Relaxed point defects in In7Te10 (R32)

Each is one defect in a periodic cell, named by the atoms that it adds and removes. Nearby atoms may have rearranged, and its site needn't be the most stable one. Unless it was free, the lattice is the bulk crystal's, which may come from another functional.

One interstitial Li atom (In28LiTe40, charge +1), relaxed in r2SCAN+rVV10:
69
Lattice="-7.4991 -12.9888 0 -14.9981 0 0 0 -8.6592 -12.6777" pbc="T T T"
Te -7.426 -12.999 -12.632
Te -10.313 -16.318 -12.247
In -14.783 -19.872 -11.491
Te -18.69 -18.661 -11.482
In -17.243 -16.207 -11.494
Te -11.953 -19.954 -11.432
In -12.919 -15.896 -11.382
Te -14.258 -13.389 -11.426
In -15.007 -8.819 -11.349
In -6.23 -17.42 -11.23
In -11.852 -11.888 -11.09
In -4.365 -9.816 -11.113
Te -8.212 -19.221 -10.319
Te -16.826 -10.663 -10.188
Te -12.423 -9.263 -10.227
Te -6.179 -15.101 -9.719
Li -9.045 -15.677 -9.505
Te -6.313 -10.91 -9.516
Te -9.976 -12.897 -9.307
Te -16.823 -15.372 -8.796
Te -8.312 -6.897 -8.842
Te -12.537 -16.716 -8.687
In -19.373 -16.218 -7.932
In -6.325 -8.684 -7.908
In -11.953 -14.095 -7.788
In -15.144 -17.384 -7.675
Te -3.803 -7.348 -7.6
In -14.798 -6.158 -7.628
Te -11.961 -6.064 -7.585
Te -14.31 -12.545 -7.535
In -12.923 -10.056 -7.525
In -17.322 -9.762 -7.538
Te -8.965 -17.1 -6.77
Te -7.538 -12.929 -6.385
Te -18.006 -12.122 -6.314
Te -10.523 -9.472 -6.318
Te -15.039 -8.614 -6.277
Te -19.508 -15.605 -5.158
In -7.344 -15.487 -5.201
In -9.83 -11.831 -5.088
In -5.41 -11.54 -5.121
Te -6.77 -9.043 -5.107
Te -11.321 -14.255 -5.021
In -7.57 -4.394 -4.897
In -4.359 -7.528 -4.804
In -11.878 -5.464 -4.782
In -13.89 -12.988 -4.735
Te -15.832 -14.842 -3.856
Te -4.932 -4.898 -3.943
Te -9.359 -6.332 -3.802
Te -17.415 -8.668 -3.219
Te -13.808 -6.571 -3.172
Te -13.799 -10.77 -3.13
Te -19.933 -12.465 -2.47
Te -0.799 -2.594 -2.54
Te -9.284 -11.028 -2.41
In -19.283 -9.851 -1.605
In -13.795 -4.352 -1.554
In -11.837 -11.875 -1.548
In -7.529 -13.058 -1.448
Te -6.679 -8.285 -1.32
In -5.335 -5.775 -1.26
Te -11.256 -3.05 -1.191
In -7.284 -1.799 -1.21
Te -4.445 -1.732 -1.232
In -9.74 -5.445 -1.141
Te -14.933 -8.66 -0.064
Te -17.917 -5.202 -0.08
Te -16.485 -12.998 -0.019

One interstitial Li atom (In28LiTe40, charge -1), relaxed in r2SCAN+rVV10:
69
Lattice="-7.4991 -12.9888 0 -14.9981 0 0 0 -8.6592 -12.6777" pbc="T T T"
Te -10.535 -16.428 -12.552
Te -9.015 -8.645 -12.615
Te -7.573 -12.947 -12.547
In -17.428 -16.234 -11.465
In -12.983 -15.852 -11.453
Te -12.009 -19.933 -11.395
In -14.83 -19.785 -11.42
Te -18.815 -18.626 -11.425
Te -14.34 -13.345 -11.414
In -6.319 -17.362 -11.235
In -15.228 -8.834 -11.231
In -11.915 -11.849 -11.123
In -4.28 -9.825 -10.951
Te -8.308 -19.163 -10.293
Te -12.517 -9.218 -10.32
Te -16.886 -10.503 -9.769
Te -6.439 -10.834 -9.563
Te -6.351 -15.16 -9.544
Te -9.997 -12.986 -9.504
Te -12.529 -16.751 -8.763
Te -16.852 -15.308 -8.804
Te -8.303 -6.864 -8.763
In -19.388 -16.204 -7.939
In -11.883 -14.146 -7.891
In -6.306 -8.701 -7.857
In -15.126 -17.286 -7.727
In -12.886 -10.114 -7.662
In -14.831 -6.095 -7.654
Te -14.275 -12.593 -7.568
Te -11.975 -6.045 -7.581
Te -3.825 -7.329 -7.456
Te -9.023 -17.322 -6.386
Te -7.499 -12.973 -6.375
Te -10.481 -9.563 -6.433
Te -18.118 -12.096 -6.312
In -17.389 -9.452 -6.196
Te -14.74 -8.545 -6.211
In -7.337 -15.533 -5.155
Te -19.502 -15.616 -5.131
Te -11.269 -14.306 -5.091
In -9.794 -11.873 -5.116
Te -6.879 -9.084 -5.092
In -5.49 -11.598 -4.909
In -7.683 -4.343 -4.944
In -13.784 -13.037 -4.796
In -11.948 -5.482 -4.789
In -4.683 -7.296 -4.715
Te -15.824 -14.762 -3.83
Te -9.406 -6.293 -3.829
Te -5.117 -4.72 -3.789
Te -17.653 -8.566 -3.351
Te -13.763 -10.812 -3.151
Te -13.874 -6.544 -3.138
In -16.962 -11.735 -2.975
Te -0.865 -2.581 -2.511
Te -9.334 -11.05 -2.427
Te -20.051 -12.352 -2.264
In -11.837 -11.898 -1.474
Li -19.521 -9.731 -1.513
In -13.86 -4.321 -1.54
In -7.63 -13.077 -1.333
Te -6.843 -8.205 -1.282
Te -11.319 -3.025 -1.229
In -5.497 -5.785 -1.125
In -9.83 -5.446 -1.147
In -7.291 -1.795 -1.136
Te -4.458 -1.731 -1.12
Te -3 -5.23 -0.113
Te -15.075 -8.628 -0.039

One interstitial Li atom (In28LiTe40, atomic moments summing to 0.5 μB), relaxed in r2SCAN+rVV10:
69
Lattice="-7.4991 -12.9888 0 -14.9981 0 0 0 -8.6592 -12.6777" pbc="T T T"
Te -7.462 -13.001 -12.626
Te -10.332 -16.268 -12.235
In -14.792 -19.868 -11.485
Te -18.699 -18.661 -11.48
In -17.258 -16.206 -11.465
Te -11.961 -19.961 -11.421
In -12.938 -15.857 -11.36
Te -14.249 -13.351 -11.393
In -14.982 -8.819 -11.336
In -6.246 -17.424 -11.247
In -11.742 -11.902 -11.168
In -4.366 -9.829 -11.122
Te -8.23 -19.225 -10.326
Te -16.82 -10.667 -10.2
Te -12.401 -9.267 -10.237
Te -6.168 -15.082 -9.806
Li -9.008 -15.617 -9.509
Te -6.311 -10.92 -9.517
Te -9.962 -12.884 -9.217
Te -16.825 -15.359 -8.789
Te -8.32 -6.899 -8.834
Te -12.534 -16.733 -8.68
In -19.428 -16.134 -7.856
In -6.336 -8.696 -7.902
In -11.944 -14.115 -7.763
In -15.154 -17.372 -7.684
In -12.914 -10.063 -7.556
Te -3.808 -7.357 -7.613
In -14.765 -6.156 -7.647
Te -11.943 -6.041 -7.619
Te -14.3 -12.553 -7.544
In -17.318 -9.767 -7.549
Te -8.912 -17.084 -6.781
Te -7.527 -12.952 -6.388
Te -18.008 -12.132 -6.333
Te -10.555 -9.47 -6.27
Te -15.034 -8.619 -6.301
In -7.299 -15.495 -5.166
In -9.826 -11.852 -5.093
In -5.406 -11.558 -5.117
Te -6.768 -9.057 -5.096
Te -19.476 -15.621 -5.002
Te -11.333 -14.266 -4.981
In -7.582 -4.4 -4.907
In -4.365 -7.529 -4.812
In -11.869 -5.491 -4.797
In -13.895 -12.977 -4.74
Te -15.84 -14.841 -3.878
Te -4.945 -4.903 -3.938
Te -9.345 -6.358 -3.808
Te -17.415 -8.68 -3.242
Te -13.802 -6.577 -3.166
Te -13.809 -10.771 -3.116
Te -19.932 -12.467 -2.459
Te -0.824 -2.597 -2.531
Te -9.283 -11.04 -2.405
In -19.276 -9.849 -1.605
In -11.843 -11.878 -1.542
In -13.815 -4.358 -1.538
In -7.528 -13.068 -1.436
Te -6.686 -8.304 -1.351
Te -11.28 -3.028 -1.348
In -5.359 -5.783 -1.246
In -9.774 -5.416 -1.174
In -7.306 -1.809 -1.221
Te -4.46 -1.736 -1.244
Te -17.911 -5.223 -0.108
Te -16.494 -12.996 -0.017
Te -14.938 -8.65 -0.039
